Relaxed structures from a DFT study of atomic I adsorbed on Si-terminated Mo3Si(110)

They can include metastable forms and reference structures, such as a clean host or a free molecule. Learned potentials proposed many of the starting structures, and made any amorphous part.

A slab (IMo48Si24), relaxed in rev-vdW-DF2 with the first 32 atoms held:
73
Lattice="11.9807 0 0 -3.9936 11.2955 0 0 0 22.5" pbc="T T F"
Si 5.99 0 6
Si 9.984 1.412 6
Si 1.997 2.824 6
Si 5.99 4.236 6
Si -1.997 5.648 6
Si 1.997 7.06 6
Si 5.99 8.472 6
Si -1.997 9.884 6
Mo 0.499 0.706 6.865
Mo 3.494 0.706 6.865
Mo -0.499 3.53 6.865
Mo 8.486 3.53 6.865
Mo 4.493 6.354 6.865
Mo 7.488 6.354 6.865
Mo 0.499 9.178 6.865
Mo 3.494 9.178 6.865
Mo 7.987 0.706 7.729
Mo 5.99 2.118 7.729
Mo 3.994 3.53 7.729
Mo 1.997 4.942 7.729
Mo 0 6.354 7.729
Mo -1.997 7.766 7.729
Mo 7.987 9.178 7.729
Mo 5.99 10.589 7.729
Mo 1.498 2.118 8.594
Mo 10.483 2.118 8.594
Mo 6.489 4.942 8.594
Mo 9.485 4.942 8.594
Mo 2.496 7.766 8.594
Mo 5.491 7.766 8.594
Mo -1.498 10.589 8.594
Mo 1.498 10.589 8.594
Si 0.01 0.013 9.436
Si 3.984 1.398 9.441
Si 7.992 2.836 9.438
Si -0.008 4.223 9.44
Si 3.995 5.65 9.448
Si 7.976 7.047 9.435
Si 0.01 8.485 9.444
Si 3.983 9.875 9.435
Mo 9.423 0.62 10.319
Mo 6.547 0.79 10.319
Mo 5.419 3.458 10.323
Mo 2.561 3.608 10.314
Mo 1.452 6.27 10.317
Mo -1.441 6.442 10.312
Mo -2.556 9.093 10.316
Mo 6.552 9.263 10.316
Mo 3.999 7.774 11.135
Mo 1.992 0.702 11.16
Mo -0.003 2.107 11.16
Mo 9.976 3.522 11.158
Mo 7.985 4.942 11.162
Mo 5.989 6.359 11.156
Mo 2.002 9.175 11.171
Mo -0.002 10.583 11.166
Mo 0.439 4.858 12.046
Mo 4.433 2.044 12.1
Mo 7.53 2.179 12.11
Mo 8.443 7.702 12.102
Mo -0.455 7.813 12.118
Mo 4.449 10.526 12.108
Mo 7.533 10.652 12.107
Mo 3.597 5.071 12.153
Si 6.031 0.068 12.689
Si 9.937 1.345 12.691
Si 2.052 2.904 12.684
Si 5.949 4.164 12.694
Si -1.95 5.705 12.682
Si 1.945 7.027 12.724
Si 6.029 8.531 12.686
Si -2.039 9.815 12.69
I 3.297 6.122 14.89

A slab (IMo48Si24), relaxed in rev-vdW-DF2 with the first 32 atoms held:
73
Lattice="11.9807 0 0 -3.9936 11.2955 0 0 0 22.5" pbc="T T F"
Si 5.99 0 6
Si 9.984 1.412 6
Si 1.997 2.824 6
Si 5.99 4.236 6
Si -1.997 5.648 6
Si 1.997 7.06 6
Si 5.99 8.472 6
Si -1.997 9.884 6
Mo 0.499 0.706 6.865
Mo 3.494 0.706 6.865
Mo -0.499 3.53 6.865
Mo 8.486 3.53 6.865
Mo 4.493 6.354 6.865
Mo 7.488 6.354 6.865
Mo 0.499 9.178 6.865
Mo 3.494 9.178 6.865
Mo 7.987 0.706 7.729
Mo 5.99 2.118 7.729
Mo 3.994 3.53 7.729
Mo 1.997 4.942 7.729
Mo 0 6.354 7.729
Mo -1.997 7.766 7.729
Mo 7.987 9.178 7.729
Mo 5.99 10.589 7.729
Mo 1.498 2.118 8.594
Mo 10.483 2.118 8.594
Mo 6.489 4.942 8.594
Mo 9.485 4.942 8.594
Mo 2.496 7.766 8.594
Mo 5.491 7.766 8.594
Mo -1.498 10.589 8.594
Mo 1.498 10.589 8.594
Si 0.008 0.022 9.444
Si 3.991 1.396 9.441
Si 7.99 2.84 9.442
Si -0.007 4.214 9.444
Si 4.001 5.653 9.436
Si 7.989 7.051 9.423
Si -0.001 8.48 9.423
Si 3.987 9.878 9.436
Mo 9.406 0.649 10.324
Mo 6.545 0.807 10.321
Mo 5.437 3.427 10.322
Mo 2.576 3.586 10.324
Mo 1.437 6.255 10.311
Mo -1.437 6.433 10.318
Mo -2.555 9.097 10.318
Mo 6.551 9.275 10.311
Mo 6.008 6.392 11.122
Mo 1.981 9.14 11.122
Mo 2.003 0.712 11.18
Mo 0.001 2.118 11.171
Mo 9.979 3.524 11.18
Mo 7.995 4.946 11.158
Mo 3.994 7.766 11.152
Mo -0.006 10.585 11.157
Mo 0.463 4.873 12.108
Mo 3.555 5.023 12.093
Mo 8.442 7.704 12.101
Mo -0.454 7.828 12.101
Mo 4.433 10.509 12.094
Mo 7.526 10.658 12.108
Mo 4.46 2.001 12.193
Mo 7.522 2.234 12.19
Si 5.936 4.299 12.631
Si 2.052 11.233 12.632
Si 9.92 1.338 12.708
Si 2.062 2.898 12.708
Si -1.949 5.713 12.69
Si 1.95 6.99 12.683
Si 6.038 8.542 12.684
Si -2.044 9.819 12.69
I 5.992 2.129 14.736

A slab (IMo48Si24), relaxed in rev-vdW-DF2 with the first 32 atoms held:
73
Lattice="11.9807 0 0 -3.9936 11.2955 0 0 0 22.5" pbc="T T F"
Si 5.99 0 6
Si 9.984 1.412 6
Si 1.997 2.824 6
Si 5.99 4.236 6
Si -1.997 5.648 6
Si 1.997 7.06 6
Si 5.99 8.472 6
Si -1.997 9.884 6
Mo 0.499 0.706 6.865
Mo 3.494 0.706 6.865
Mo -0.499 3.53 6.865
Mo 8.486 3.53 6.865
Mo 4.493 6.354 6.865
Mo 7.488 6.354 6.865
Mo 0.499 9.178 6.865
Mo 3.494 9.178 6.865
Mo 7.987 0.706 7.729
Mo 5.99 2.118 7.729
Mo 3.994 3.53 7.729
Mo 1.997 4.942 7.729
Mo 0 6.354 7.729
Mo -1.997 7.766 7.729
Mo 7.987 9.178 7.729
Mo 5.99 10.589 7.729
Mo 1.498 2.118 8.594
Mo 10.483 2.118 8.594
Mo 6.489 4.942 8.594
Mo 9.485 4.942 8.594
Mo 2.496 7.766 8.594
Mo 5.491 7.766 8.594
Mo -1.498 10.589 8.594
Mo 1.498 10.589 8.594
Si 0.002 0.008 9.436
Si 3.991 1.404 9.436
Si 8.002 2.832 9.442
Si -0.008 4.235 9.423
Si 4.011 5.662 9.444
Si 7.97 7.045 9.444
Si 0.008 8.473 9.423
Si 3.979 9.875 9.441
Mo 9.407 0.62 10.322
Mo 6.567 0.792 10.322
Mo 5.464 3.436 10.325
Mo 2.567 3.62 10.311
Mo 1.442 6.27 10.318
Mo -1.442 6.437 10.318
Mo -2.568 9.087 10.311
Mo 6.517 9.271 10.325
Mo 0.03 2.146 11.122
Mo -0.029 10.562 11.122
Mo 1.997 0.705 11.151
Mo 9.986 3.538 11.158
Mo 7.984 4.935 11.179
Mo 5.99 6.354 11.171
Mo 3.997 7.772 11.179
Mo 1.994 9.169 11.158
Mo 4.436 2.034 12.093
Mo 0.455 4.878 12.101
Mo 3.548 5 12.108
Mo 8.434 7.708 12.108
Mo -0.455 7.829 12.102
Mo 7.545 10.673 12.093
Mo 7.588 2.189 12.189
Mo 4.393 10.518 12.191
Si 5.914 0.031 12.632
Si 10.062 1.381 12.632
Si 2.047 2.892 12.684
Si 5.943 4.15 12.708
Si -1.951 5.715 12.691
Si 1.951 6.992 12.691
Si 6.038 8.557 12.708
Si -2.046 9.816 12.684
I 7.993 0.708 14.732
